Relaxed structures: R3m NiS(11-20) on R-3m RbLuS2(10-14)

6 cells of NiS(11-20) on 3 of RbLuS2(10-14), with [0001] along [3-2-1-1]; the film is strained by +4.7% and −2.0% in the plane and −0.8% along its normal. The learned potential PET-MAD placed the film on the substrate, for up to three pairs of terminations. DFT then relaxed up to 6 Å on each side of the interface, with the rest of the substrate held and the rest of the film rigid, and the same atoms of each slab alone.

The interface (21 Lu, 54 Ni, 21 Rb and 96 S atoms), relaxed in r2SCAN+rVV10:
192
Lattice="3.9486 8.863 0 -11.8458 0 0 0 0 48" pbc="T T F"
Rb -7.89 7.064 7.226
Rb -3.941 7.064 7.226
Rb 0.007 7.064 7.226
S -9.869 0.896 7.284
S -5.921 0.896 7.284
S -1.972 0.896 7.284
S -5.92 4.453 7.731
S -1.972 4.453 7.731
S 1.977 4.453 7.731
Lu -7.896 2.577 7.754
Lu -3.948 2.577 7.754
Lu 0.001 2.577 7.754
S -7.896 2.658 10.325
S -3.947 2.658 10.325
S 0.001 2.658 10.325
Rb -9.868 0.02 10.416
Rb -5.92 0.02 10.416
Rb -1.971 0.02 10.416
Lu -5.923 4.531 10.43
Lu -1.974 4.531 10.43
Lu 1.975 4.531 10.43
S -7.897 6.333 10.646
S -3.948 6.333 10.646
S 0 6.333 10.646
S -5.923 4.435 13.143
S -1.974 4.435 13.143
S 1.974 4.435 13.143
Rb -7.897 1.827 13.379
Rb -3.949 1.827 13.379
Rb 0 1.827 13.379
Lu -7.897 6.258 13.379
Lu -3.949 6.258 13.379
Lu 0 6.258 13.379
S -5.923 8.081 13.614
S -1.974 8.081 13.614
S 1.974 8.081 13.614
S -7.897 6.194 16.075
S -3.949 6.194 16.075
S 0 6.194 16.075
Rb -9.871 3.586 16.311
Rb -5.923 3.586 16.311
Rb -1.974 3.586 16.311
Lu -5.923 8.017 16.311
Lu -1.974 8.017 16.311
Lu 1.974 8.017 16.311
S -7.897 0.977 16.547
S -3.949 0.977 16.547
S 0 0.977 16.547
S -5.923 7.953 19.008
S -1.974 7.953 19.008
S 1.974 7.953 19.008
Lu -7.897 0.913 19.243
Lu -3.949 0.913 19.243
Lu 0 0.913 19.243
Rb -7.897 5.345 19.243
Rb -3.949 5.345 19.243
Rb 0 5.345 19.243
S -9.871 2.736 19.479
S -5.923 2.736 19.479
S -1.974 2.736 19.479
S -3.96 0.842 21.942
S 0.004 0.841 21.936
S -7.903 0.852 21.945
Lu -1.953 2.622 22.122
Lu -5.942 2.642 22.169
Lu -9.889 2.651 22.197
Rb -5.947 7.148 22.166
Rb -1.984 7.122 22.156
S -3.957 4.474 22.288
S 0.007 4.511 22.364
Rb 1.995 7.158 22.372
S -7.915 4.49 22.488
S -1.964 2.576 24.756
Lu -3.873 4.402 24.84
S -9.945 2.607 24.866
S -5.879 2.631 24.873
Lu -0.091 4.424 24.994
Lu -7.914 4.295 25.136
Rb -7.868 0.097 25.231
S -5.864 6.17 25.158
S -2.045 6.199 25.236
Rb -4.022 0.064 25.28
S 1.951 6.09 25.617
Rb -0.032 0.086 26.013
Ni -5.275 6.072 27.273
S -2.748 2.096 27.847
S -0.521 4.569 27.786
S -7.128 5.216 27.842
Ni 1.286 5.736 27.779
S -8.024 2.294 28.01
S -5.385 8.143 27.968
S 0.642 7.755 28.125
Ni -0.819 2.598 28.471
Ni -6.157 3.418 28.525
Ni -7.557 0.194 28.735
S -4.216 4.698 28.721
Ni -2.119 0.452 29.012
S -5.625 1.242 29.071
Ni -2.001 5.091 29.33
S 0.865 1.96 29.597
S -2.587 7.249 29.598
S 2.042 5.045 29.657
S 3.442 7.99 29.719
Ni -3.195 2.966 29.787
Ni -0.54 8.298 29.789
Ni -8.964 2.903 29.919
Ni -7.68 5.745 29.898
Ni -6.224 8.7 29.933
Ni -3.982 5.671 30.647
Ni -5.456 2.52 30.854
Ni -6.472 0.202 30.954
S -5.878 6.657 30.982
S -7.196 3.762 31.063
S -8.511 0.852 31.218
S -2.352 1.409 31.185
Ni 1.043 3.792 31.226
S -1.047 4.434 31.2
Ni -0.146 0.809 31.274
Ni 2.435 6.693 31.289
S 0.338 7.271 31.449
Ni -2.734 3.336 32.264
Ni -4.02 0.336 32.372
Ni -8.785 2.849 32.396
Ni -7.385 5.777 32.391
Ni -6.07 8.61 32.4
Ni -1.335 6.202 32.455
S 0.961 2.243 32.746
S -3.359 5.425 32.74
S -4.652 2.428 32.811
S -9.442 5.094 32.807
S -8.177 8.085 32.785
S -2.01 8.293 32.871
S -7.795 2.24 34.311
S -1.872 2.24 34.311
S -6.479 5.194 34.311
S -0.556 5.194 34.311
S -5.162 8.149 34.311
S 0.761 8.149 34.311
Ni -7.001 0.085 34.644
Ni -1.078 0.085 34.644
Ni -5.684 3.039 34.644
Ni 0.238 3.039 34.644
Ni -4.368 5.994 34.644
Ni 1.555 5.994 34.644
Ni -8.977 0.891 35.886
Ni -3.054 0.891 35.886
S -11.205 1.227 35.886
S -5.282 1.227 35.886
Ni -7.661 3.845 35.886
Ni -1.738 3.845 35.886
S -9.889 4.181 35.886
S -3.966 4.181 35.886
Ni -6.344 6.799 35.886
Ni -0.422 6.799 35.886
S -8.573 7.136 35.886
S -2.65 7.136 35.886
Ni -6.976 0.114 37.104
Ni -1.053 0.114 37.104
Ni -5.659 3.069 37.104
Ni 0.264 3.069 37.104
Ni -4.343 6.023 37.104
Ni 1.58 6.023 37.104
S -7.871 2.172 37.429
S -1.948 2.172 37.429
S -6.555 5.127 37.429
S -0.632 5.127 37.429
S -5.239 8.081 37.429
S 0.684 8.081 37.429
S -4.822 2.638 39.105
S 1.101 2.638 39.105
S -3.506 5.592 39.105
S 2.417 5.592 39.105
S -2.189 8.547 39.105
S 3.733 8.547 39.105
Ni -8.673 2.342 39.44
Ni -2.75 2.342 39.44
Ni -7.357 5.296 39.44
Ni -1.434 5.296 39.44
Ni -6.041 8.25 39.44
Ni -0.118 8.25 39.44
Ni -6.48 1.575 40.03
Ni -0.557 1.575 40.03
Ni -5.163 4.529 40.03
Ni 0.759 4.529 40.03
Ni -3.847 7.483 40.03
Ni 2.076 7.483 40.03
S -8.445 0.616 40.771
S -2.522 0.616 40.771
S -7.129 3.57 40.771
S -1.206 3.57 40.771
S -5.813 6.525 40.771
S 0.11 6.525 40.771

The strained slab of R3m NiS(11-20) alone (54 Ni and 54 S atoms), relaxed in r2SCAN+rVV10:
108
Lattice="3.9486 8.863 0 -11.8458 0 0 0 0 26.88" pbc="T T F"
S -8.017 2.427 7.037
S -2.443 2.4 6.952
S -6.668 5.382 7.086
S 0.724 8.259 7.077
S -5.43 8.363 7.103
S -0.553 5.125 7.207
Ni -7.443 0.373 7.545
Ni -0.551 3.043 7.512
Ni -6.166 3.352 7.765
Ni -1.746 0.704 7.974
Ni -4.943 6.399 7.98
S -5.631 1.286 8.245
Ni 0.789 6.459 8.223
S -2.957 7.267 8.358
S -4.38 4.341 8.461
S 0.852 2.077 8.781
S -8.272 8.002 8.776
S 2.208 5.012 8.855
Ni -8.879 2.914 9.015
Ni -2.702 3.105 9.013
Ni -1.599 5.714 9.002
Ni -0.168 8.801 8.977
Ni -10.14 0.015 9.125
Ni -7.544 5.82 9.052
Ni -6.384 0.305 10.039
S -8.401 1.075 10.243
S -2.404 1.284 10.24
S -7.043 4.012 10.326
Ni -3.561 6.641 10.34
S -5.709 7.017 10.314
Ni -0.22 0.81 10.392
Ni -4.948 3.55 10.352
Ni 1.129 3.726 10.406
S -1.062 4.194 10.432
Ni 2.479 6.75 10.395
S 0.282 7.16 10.374
Ni -4.133 0.139 11.485
Ni -8.704 2.914 11.547
Ni -2.757 3.084 11.534
Ni -7.371 5.885 11.55
Ni -1.45 6.028 11.546
Ni -6.083 8.856 11.58
S -10.796 2.158 11.946
S -9.486 5.134 11.922
S -3.479 5.228 11.942
S -8.184 8.088 11.924
S -2.19 8.144 11.899
S -4.727 2.251 12.005
S -7.831 2.211 13.452
S -1.908 2.211 13.452
S -6.515 5.165 13.452
S -0.592 5.165 13.452
S -5.199 8.12 13.452
S 0.724 8.12 13.452
Ni -7.037 0.056 13.785
Ni -1.114 0.056 13.785
Ni -5.721 3.01 13.785
Ni 0.202 3.01 13.785
Ni -4.404 5.965 13.785
Ni 1.518 5.965 13.785
Ni -9.013 0.862 15.027
Ni -3.09 0.862 15.027
S -11.242 1.198 15.027
S -5.319 1.198 15.027
Ni -7.697 3.816 15.027
Ni -1.774 3.816 15.027
S -9.925 4.152 15.027
S -4.002 4.152 15.027
Ni -6.381 6.77 15.027
Ni -0.458 6.77 15.027
S -8.609 7.107 15.027
S -2.686 7.107 15.027
Ni -7.012 0.085 16.245
Ni -1.089 0.085 16.245
Ni -5.696 3.04 16.245
Ni 0.227 3.04 16.245
Ni -4.379 5.994 16.245
Ni 1.543 5.994 16.245
S -7.908 2.143 16.57
S -1.985 2.143 16.57
S -6.591 5.098 16.57
S -0.668 5.098 16.57
S -5.275 8.052 16.57
S 0.648 8.052 16.57
S -4.858 2.609 18.245
S 1.065 2.609 18.245
S -3.542 5.563 18.245
S 2.381 5.563 18.245
S -2.226 8.518 18.245
S 3.697 8.518 18.245
Ni -8.71 2.313 18.581
Ni -2.787 2.313 18.581
Ni -7.393 5.267 18.581
Ni -1.47 5.267 18.581
Ni -6.077 8.221 18.581
Ni -0.154 8.221 18.581
Ni -6.516 1.546 19.171
Ni -0.593 1.546 19.171
Ni -5.2 4.5 19.171
Ni 0.723 4.5 19.171
Ni -3.883 7.454 19.171
Ni 2.039 7.454 19.171
S -8.482 0.587 19.912
S -2.559 0.587 19.912
S -7.165 3.541 19.912
S -1.242 3.541 19.912
S -5.849 6.496 19.912
S 0.074 6.496 19.912

The interface (21 Lu, 54 Ni, 21 Rb and 96 S atoms), relaxed in r2SCAN+rVV10:
192
Lattice="3.9486 8.863 0 -11.8458 0 0 0 0 48" pbc="T T F"
Rb -7.89 7.064 7.043
Rb -3.941 7.064 7.043
Rb 0.007 7.064 7.043
S -9.869 0.896 7.1
S -5.921 0.896 7.1
S -1.972 0.896 7.1
S -5.92 4.453 7.548
S -1.972 4.453 7.548
S 1.977 4.453 7.548
Lu -7.896 2.577 7.57
Lu -3.948 2.577 7.57
Lu 0.001 2.577 7.57
S -7.896 2.658 10.142
S -3.947 2.658 10.142
S 0.001 2.658 10.142
Rb -9.868 0.02 10.232
Rb -5.92 0.02 10.232
Rb -1.971 0.02 10.232
Lu -5.923 4.531 10.246
Lu -1.974 4.531 10.246
Lu 1.975 4.531 10.246
S -7.897 6.333 10.462
S -3.948 6.333 10.462
S 0 6.333 10.462
S -5.923 4.435 12.959
S -1.974 4.435 12.959
S 1.974 4.435 12.959
Rb -7.897 1.827 13.195
Rb -3.949 1.827 13.195
Rb 0 1.827 13.195
Lu -7.897 6.258 13.195
Lu -3.949 6.258 13.195
Lu 0 6.258 13.195
S -5.923 8.081 13.431
S -1.974 8.081 13.431
S 1.974 8.081 13.431
S -7.897 6.194 15.892
S -3.949 6.194 15.892
S 0 6.194 15.892
Rb -9.871 3.586 16.127
Rb -5.923 3.586 16.127
Rb -1.974 3.586 16.127
Lu -5.923 8.017 16.127
Lu -1.974 8.017 16.127
Lu 1.974 8.017 16.127
S -7.897 0.977 16.363
S -3.949 0.977 16.363
S 0 0.977 16.363
S -5.923 7.953 18.824
S -1.974 7.953 18.824
S 1.974 7.953 18.824
Lu -7.897 0.913 19.06
Lu -3.949 0.913 19.06
Lu 0 0.913 19.06
Rb -7.897 5.345 19.06
Rb -3.949 5.345 19.06
Rb 0 5.345 19.06
S -9.871 2.736 19.295
S -5.923 2.736 19.295
S -1.974 2.736 19.295
S -0.006 0.829 21.749
S -7.906 0.823 21.768
S -3.957 0.821 21.766
Rb 1.944 7.11 21.941
Lu -9.892 2.618 21.982
Lu -5.913 2.61 21.973
Lu -1.992 2.628 22.025
Rb -5.923 7.099 21.98
S -7.907 4.458 22.108
S -3.937 4.489 22.243
Rb -1.965 7.141 22.19
S -0.035 4.468 22.287
S -5.985 2.559 24.628
S -9.825 2.565 24.68
S -2.017 2.559 24.68
Lu -7.895 4.454 24.663
Lu -4.062 4.337 24.882
Lu 0.051 4.279 24.935
S 1.93 6.136 24.94
Rb -7.916 8.799 24.957
S -5.957 6.161 25.069
Rb -7.961 0.024 25.23
Rb -3.863 0.006 25.623
S -1.989 5.781 25.955
S -4.839 4.126 27.621
S 1.055 4.249 27.745
S -0.282 1.297 27.826
S 2.377 7.214 27.808
S -6.267 1.192 27.852
S -3.861 7.119 27.98
Ni -2.893 5.117 28.13
Ni -4.386 2.167 28.51
Ni -10.269 2.256 28.509
Ni -8.918 5.194 28.461
Ni -7.628 8.158 28.533
Ni -1.848 8.039 28.597
S -2.613 3.2 29.198
S -3.982 0.195 29.322
S -8.513 3.241 29.317
Ni -5.043 5.587 29.317
S -7.149 6.183 29.279
S -9.866 0.315 29.373
S -1.35 6.088 29.384
Ni -6.647 2.285 29.737
Ni -0.738 2.294 29.72
Ni 0.567 5.219 29.683
Ni 1.893 8.185 29.717
Ni -4.029 8.27 29.787
Ni -3.554 4.353 30.866
Ni -10.811 1.39 31.032
Ni -4.871 1.351 31.015
Ni -9.47 4.339 30.981
Ni -8.157 7.224 30.976
Ni -2.224 7.309 31.031
S -1.009 0.584 31.204
S -5.536 3.475 31.208
S 0.324 3.537 31.207
S -4.25 6.484 31.188
S 1.618 6.481 31.173
S -6.917 0.609 31.252
S -2.64 3.49 32.725
S -9.887 0.525 32.79
S -3.938 0.519 32.783
S -8.553 3.48 32.765
S -7.239 6.424 32.763
S -1.318 6.438 32.791
Ni -7.767 1.339 33.115
Ni -1.844 1.339 33.115
Ni -6.451 4.293 33.115
Ni -0.528 4.293 33.115
Ni -5.134 7.248 33.115
Ni 0.789 7.248 33.115
Ni -9.743 2.145 34.357
Ni -3.82 2.145 34.357
S -6.048 2.481 34.356
S -0.126 2.481 34.356
Ni -8.427 5.099 34.357
Ni -2.504 5.099 34.357
S -4.732 5.436 34.356
S 1.19 5.436 34.356
Ni -7.111 8.053 34.357
Ni -1.188 8.053 34.357
S -3.416 8.39 34.356
S 2.507 8.39 34.356
Ni -7.764 1.341 35.6
Ni -1.841 1.341 35.6
Ni -6.448 4.295 35.6
Ni -0.525 4.295 35.6
Ni -5.132 7.25 35.6
Ni 0.791 7.25 35.6
S -9.874 0.541 35.934
S -3.951 0.541 35.934
S -8.557 3.496 35.934
S -2.634 3.496 35.934
S -7.241 6.45 35.934
S -1.318 6.45 35.934
S -6.919 0.62 37.514
S -0.996 0.62 37.514
S -5.602 3.574 37.514
S 0.321 3.574 37.514
S -4.286 6.528 37.514
S 1.637 6.528 37.514
Ni -10.793 1.361 37.698
Ni -4.87 1.361 37.698
Ni -9.476 4.315 37.698
Ni -3.554 4.315 37.698
Ni -8.16 7.27 37.698
Ni -2.237 7.27 37.698
Ni -6.624 2.317 39.019
Ni -0.701 2.317 39.019
Ni -5.308 5.272 39.019
Ni 0.615 5.272 39.019
Ni -3.992 8.226 39.019
Ni 1.931 8.226 39.019
S -9.838 0.282 39.367
S -3.915 0.282 39.367
S -8.521 3.236 39.367
S -2.599 3.236 39.367
S -7.205 6.19 39.367
S -1.282 6.19 39.367
Ni -10.254 2.241 40.169
Ni -4.331 2.241 40.169
Ni -8.937 5.196 40.169
Ni -3.014 5.196 40.169
Ni -7.621 8.15 40.169
Ni -1.698 8.15 40.169
S -6.162 1.281 40.912
S -0.24 1.281 40.912
S -4.846 4.235 40.912
S 1.077 4.235 40.912
S -3.53 7.189 40.912
S 2.393 7.189 40.912

The strained slab of R3m NiS(11-20) alone (54 Ni and 54 S atoms), relaxed in r2SCAN+rVV10:
108
Lattice="3.9486 8.863 0 -11.8458 0 0 0 0 26.88" pbc="T T F"
S -6.283 1.152 6.861
S -0.361 1.152 6.861
S -4.967 4.106 6.861
S 0.956 4.106 6.861
S -3.651 7.061 6.861
S 2.272 7.061 6.861
Ni -10.359 2.109 7.588
Ni -4.436 2.109 7.588
Ni -9.042 5.064 7.588
Ni -3.119 5.064 7.588
Ni -7.726 8.018 7.588
Ni -1.803 8.018 7.588
S -9.926 0.143 8.402
S -4.003 0.143 8.402
S -8.61 3.097 8.402
S -2.687 3.097 8.402
S -7.293 6.052 8.402
S -1.371 6.052 8.402
Ni -6.704 2.186 8.767
Ni -0.782 2.186 8.767
Ni -5.388 5.141 8.767
Ni 0.535 5.141 8.767
Ni -4.072 8.095 8.767
Ni 1.851 8.095 8.767
Ni -10.848 1.265 10.071
Ni -4.925 1.265 10.071
Ni -9.532 4.219 10.071
Ni -3.609 4.219 10.071
Ni -8.216 7.174 10.071
Ni -2.293 7.174 10.071
S -6.984 0.475 10.275
S -1.061 0.475 10.275
S -5.668 3.43 10.275
S 0.255 3.43 10.275
S -4.351 6.384 10.275
S 1.571 6.384 10.275
S -9.936 0.418 11.852
S -4.013 0.418 11.852
S -8.62 3.373 11.852
S -2.697 3.373 11.852
S -7.304 6.327 11.852
S -1.381 6.327 11.852
Ni -7.833 1.228 12.194
Ni -1.91 1.228 12.194
Ni -6.516 4.182 12.194
Ni -0.593 4.182 12.194
Ni -5.2 7.137 12.194
Ni 0.723 7.137 12.194
Ni -9.809 2.034 13.437
Ni -3.886 2.034 13.437
S -6.114 2.37 13.436
S -0.191 2.37 13.436
Ni -8.493 4.988 13.437
Ni -2.57 4.988 13.437
S -4.798 5.324 13.436
S 1.125 5.324 13.436
Ni -7.176 7.942 13.437
Ni -1.254 7.942 13.437
S -3.482 8.279 13.436
S 2.441 8.279 13.436
Ni -7.83 1.23 14.68
Ni -1.907 1.23 14.68
Ni -6.514 4.184 14.68
Ni -0.591 4.184 14.68
Ni -5.197 7.139 14.68
Ni 0.725 7.139 14.68
S -9.939 0.43 15.014
S -4.016 0.43 15.014
S -8.623 3.384 15.014
S -2.7 3.384 15.014
S -7.307 6.339 15.014
S -1.384 6.339 15.014
S -6.984 0.508 16.594
S -1.061 0.508 16.594
S -5.668 3.463 16.594
S 0.255 3.463 16.594
S -4.352 6.417 16.594
S 1.571 6.417 16.594
Ni -10.858 1.25 16.778
Ni -4.935 1.25 16.778
Ni -9.542 4.204 16.778
Ni -3.619 4.204 16.778
Ni -8.226 7.159 16.778
Ni -2.303 7.159 16.778
Ni -6.69 2.206 18.099
Ni -0.767 2.206 18.099
Ni -5.374 5.161 18.099
Ni 0.549 5.161 18.099
Ni -4.058 8.115 18.099
Ni 1.865 8.115 18.099
S -9.903 0.171 18.447
S -3.98 0.171 18.447
S -8.587 3.125 18.447
S -2.664 3.125 18.447
S -7.271 6.079 18.447
S -1.348 6.079 18.447
Ni -10.319 2.13 19.249
Ni -4.396 2.13 19.249
Ni -9.003 5.085 19.249
Ni -3.08 5.085 19.249
Ni -7.687 8.039 19.249
Ni -1.764 8.039 19.249
S -6.228 1.169 19.992
S -0.305 1.169 19.992
S -4.912 4.124 19.992
S 1.011 4.124 19.992
S -3.596 7.078 19.992
S 2.327 7.078 19.992

The interface (21 Lu, 54 Ni, 21 Rb and 96 S atoms), relaxed in r2SCAN+rVV10:
192
Lattice="3.9486 8.863 0 -11.8458 0 0 0 0 48" pbc="T T F"
Rb -7.89 7.064 7.298
Rb -3.941 7.064 7.298
Rb 0.007 7.064 7.298
S -9.869 0.896 7.356
S -5.921 0.896 7.356
S -1.972 0.896 7.356
Lu -7.896 2.577 7.826
Lu -3.948 2.577 7.826
Lu 0.001 2.577 7.826
S -5.92 4.453 7.803
S -1.972 4.453 7.803
S 1.977 4.453 7.803
S -7.896 2.658 10.397
S -3.947 2.658 10.397
S 0.001 2.658 10.397
Rb -9.868 0.02 10.488
Rb -5.92 0.02 10.488
Rb -1.971 0.02 10.488
Lu -5.923 4.531 10.502
Lu -1.974 4.531 10.502
Lu 1.975 4.531 10.502
S -7.897 6.333 10.718
S -3.948 6.333 10.718
S 0 6.333 10.718
S -5.923 4.435 13.215
S -1.974 4.435 13.215
S 1.974 4.435 13.215
Rb -7.897 1.827 13.45
Rb -3.949 1.827 13.45
Rb 0 1.827 13.45
Lu -7.897 6.258 13.45
Lu -3.949 6.258 13.45
Lu 0 6.258 13.45
S -5.923 8.081 13.686
S -1.974 8.081 13.686
S 1.974 8.081 13.686
S -7.897 6.194 16.147
S -3.949 6.194 16.147
S 0 6.194 16.147
Rb -9.871 3.586 16.383
Rb -5.923 3.586 16.383
Rb -1.974 3.586 16.383
Lu -5.923 8.017 16.383
Lu -1.974 8.017 16.383
Lu 1.974 8.017 16.383
S -7.897 0.977 16.619
S -3.949 0.977 16.619
S 0 0.977 16.619
S -5.923 7.953 19.08
S -1.974 7.953 19.08
S 1.974 7.953 19.08
Lu -7.897 0.913 19.315
Lu -3.949 0.913 19.315
Lu 0 0.913 19.315
Rb -7.897 5.345 19.315
Rb -3.949 5.345 19.315
Rb 0 5.345 19.315
S -9.871 2.736 19.551
S -5.923 2.736 19.551
S -1.974 2.736 19.551
S -7.893 0.831 22.02
S -0.018 0.849 22.006
S -3.946 0.857 22.028
Rb 1.934 7.122 22.145
Lu -9.87 2.621 22.209
Lu -5.91 2.646 22.249
Lu -2.003 2.666 22.271
Rb -1.945 7.149 22.333
S -7.881 4.498 22.386
S -0.006 4.461 22.384
Rb -5.931 7.152 22.392
S -3.971 4.537 22.578
S -9.832 2.578 24.88
S -5.982 2.63 24.88
S -1.983 2.656 24.959
Lu -7.954 4.43 24.953
Lu 0.093 4.394 24.993
S 1.992 6.208 25.102
Rb -0.057 0.02 25.183
Lu -3.998 4.361 25.249
S -1.835 6.164 25.418
Rb -7.973 0.053 25.598
Rb -3.883 0.054 25.667
S -6.104 6.147 25.849
Ni -1.338 5.736 27.564
S 0.783 4.561 27.661
S -4.572 3.408 27.882
S -3.333 6.418 27.908
S -0.121 1.394 28.013
Ni -6.893 6.72 27.97
S 2.785 7.193 28.002
S -6.25 0.964 28.205
Ni -4.142 1.401 28.639
Ni -8.958 5.092 28.831
Ni 0.749 6.455 28.767
Ni -0.469 3.291 29.017
Ni -3.007 4.481 29.028
Ni -6.432 2.993 29.096
Ni -3.465 8.242 29.105
Ni -1.565 0.207 29.217
Ni -10.264 1.509 29.3
S -8.604 2.935 29.282
S -5.678 8.304 29.255
Ni -4.91 6.233 29.427
S -2.368 2.366 29.64
S -6.824 5.224 29.555
S 0.339 8.41 29.595
S -0.972 5.328 29.673
S 1.924 5.253 31.041
S -5.486 2.215 31.129
S 0.536 2.275 31.092
S -4.05 5.16 31.125
S -2.702 8.055 31.094
S 3.235 8.159 31.087
Ni -10.44 0.119 31.424
Ni -7.814 6.032 31.444
Ni -4.555 0.127 31.489
Ni -3.271 3.043 31.502
Ni -9.169 3.18 31.461
Ni -1.909 6.022 31.519
S -8.728 1.301 32.608
Ni -6.558 0.871 32.672
Ni -0.618 0.876 32.676
S -2.841 1.249 32.718
Ni -5.25 3.823 32.705
Ni 0.706 3.867 32.734
S -7.43 4.236 32.69
S -1.498 4.197 32.731
Ni -3.887 6.814 32.718
Ni 2.045 6.816 32.673
S -6.076 7.202 32.653
S -0.17 7.171 32.704
Ni -10.47 0.102 33.948
Ni -4.547 0.102 33.948
Ni -9.154 3.057 33.948
Ni -3.231 3.057 33.948
Ni -7.838 6.011 33.948
Ni -1.915 6.011 33.948
S -5.34 2.257 34.282
S 0.582 2.257 34.282
S -4.024 5.211 34.282
S 1.899 5.211 34.282
S -2.708 8.166 34.282
S 3.215 8.166 34.282
S -8.306 2.256 35.829
S -2.383 2.256 35.829
S -6.989 5.21 35.829
S -1.066 5.21 35.829
S -5.673 8.164 35.829
S 0.25 8.164 35.829
Ni -7.548 0.131 36.23
Ni -1.625 0.131 36.23
Ni -6.232 3.085 36.23
Ni -0.309 3.085 36.23
Ni -4.916 6.04 36.23
Ni 1.007 6.04 36.23
S -5.864 1.242 37.372
S 0.059 1.242 37.372
S -4.548 4.197 37.372
S 1.375 4.197 37.372
S -3.231 7.151 37.372
S 2.692 7.151 37.372
Ni -9.641 0.741 37.479
Ni -3.719 0.741 37.479
Ni -8.325 3.695 37.479
Ni -2.402 3.695 37.479
Ni -7.009 6.649 37.479
Ni -1.086 6.649 37.479
Ni -6.541 2.84 38.867
Ni -0.618 2.84 38.867
Ni -5.225 5.794 38.867
Ni 0.698 5.794 38.867
Ni -3.909 8.748 38.867
Ni 2.014 8.748 38.867
S -8.599 2.013 39.035
S -2.676 2.013 39.035
S -7.283 4.967 39.035
S -1.36 4.967 39.035
S -5.967 7.921 39.035
S -0.044 7.921 39.035
Ni -11.361 0.626 39.551
Ni -5.438 0.626 39.551
Ni -10.044 3.58 39.551
Ni -4.122 3.58 39.551
Ni -8.728 6.535 39.551
Ni -2.805 6.535 39.551
S -5.491 2.441 40.725
S 0.432 2.441 40.725
S -4.175 5.396 40.725
S 1.748 5.396 40.725
S -2.859 8.35 40.725
S 3.064 8.35 40.725

The strained slab of R3m NiS(11-20) alone (54 Ni and 54 S atoms), relaxed in r2SCAN+rVV10:
108
Lattice="3.9486 8.863 0 -11.8458 0 0 0 0 25.92" pbc="T T F"
S -5.804 0.626 6.544
S 0.156 1.452 6.535
S -4.495 3.583 6.55
S 1.472 4.407 6.534
S -3.177 6.538 6.549
S 2.788 7.361 6.534
Ni -3.828 1.511 7.189
Ni -2.514 4.464 7.19
Ni -1.196 7.417 7.189
Ni -9.792 2.373 7.438
Ni -8.475 5.327 7.439
Ni -7.159 8.281 7.438
Ni -1.533 0.457 7.756
Ni -5.955 2.464 7.786
Ni -0.217 3.413 7.756
Ni -4.637 5.424 7.787
Ni 1.1 6.367 7.757
Ni -3.318 8.382 7.787
S -9.234 0.341 7.995
S -7.918 3.295 7.995
S -6.602 6.25 7.996
S -2.172 2.541 8.287
S -0.857 5.495 8.287
S 0.459 8.45 8.286
S 0.952 2.725 9.605
S 2.268 5.679 9.606
S 3.585 8.634 9.605
S -5.272 2.185 9.811
S -3.955 5.14 9.811
S -2.638 8.095 9.811
Ni -10.203 0.624 10.089
Ni -8.887 3.579 10.089
Ni -7.571 6.533 10.09
Ni -4.43 0.132 10.194
Ni -3.114 3.087 10.194
Ni -1.798 6.041 10.194
S -8.492 1.665 11.129
S -7.176 4.62 11.129
S -5.86 7.574 11.129
Ni -6.461 0.944 11.342
Ni -5.145 3.899 11.341
Ni -3.829 6.853 11.341
S -2.758 1.272 11.419
S -1.442 4.226 11.419
S -0.125 7.181 11.42
Ni -0.57 0.951 11.475
Ni 0.746 3.905 11.475
Ni 2.063 6.86 11.475
Ni -10.465 0.117 12.634
Ni -4.542 0.117 12.634
Ni -9.149 3.072 12.634
Ni -3.226 3.072 12.634
Ni -7.833 6.026 12.634
Ni -1.91 6.026 12.634
S -5.335 2.272 12.968
S 0.588 2.272 12.968
S -4.019 5.226 12.968
S 1.904 5.226 12.968
S -2.703 8.181 12.968
S 3.22 8.181 12.968
S -8.3 2.271 14.515
S -2.378 2.271 14.515
S -6.984 5.225 14.515
S -1.061 5.225 14.515
S -5.668 8.179 14.515
S 0.255 8.179 14.515
Ni -7.543 0.146 14.916
Ni -1.62 0.146 14.916
Ni -6.227 3.1 14.916
Ni -0.304 3.1 14.916
Ni -4.911 6.055 14.916
Ni 1.012 6.055 14.916
S -5.859 1.257 16.058
S 0.064 1.257 16.058
S -4.543 4.212 16.058
S 1.38 4.212 16.058
S -3.226 7.166 16.058
S 2.696 7.166 16.058
Ni -9.636 0.756 16.165
Ni -3.713 0.756 16.165
Ni -8.32 3.71 16.165
Ni -2.397 3.71 16.165
Ni -7.004 6.664 16.165
Ni -1.081 6.664 16.165
Ni -6.536 2.855 17.552
Ni -0.613 2.855 17.552
Ni -5.22 5.809 17.552
Ni 0.703 5.809 17.552
Ni -3.904 8.763 17.552
Ni 2.019 8.763 17.552
S -8.594 2.028 17.721
S -2.671 2.028 17.721
S -7.278 4.982 17.721
S -1.355 4.982 17.721
S -5.962 7.936 17.721
S -0.039 7.936 17.721
Ni -11.356 0.641 18.237
Ni -5.433 0.641 18.237
Ni -10.039 3.595 18.237
Ni -4.117 3.595 18.237
Ni -8.723 6.55 18.237
Ni -2.8 6.55 18.237
S -5.486 2.456 19.41
S 0.437 2.456 19.41
S -4.17 5.411 19.41
S 1.753 5.411 19.41
S -2.854 8.365 19.41
S 3.069 8.365 19.41
